Relaxed structures: bilayer PtTe2

The layers stand free in vacuum.

The bilayer (2 Pt and 4 Te atoms), relaxed in r2SCAN+rVV10:
6
Lattice="3.9961 0 0 -1.998 3.4607 0 0 0 22.68" pbc="T T F"
Te 1.998 1.154 7.263
Pt 0 0 8.675
Te 0 2.307 10.033
Te 1.998 1.154 12.647
Pt 0 0 14.005
Te 0 2.307 15.417

One layer alone (1 Pt and 2 Te atoms), relaxed in r2SCAN+rVV10:
3
Lattice="3.9961 0 0 -1.998 3.4607 0 0 0 22.68" pbc="T T F"
Te 1.998 1.154 12.636
Pt 0 0 14.023
Te 0 2.307 15.41
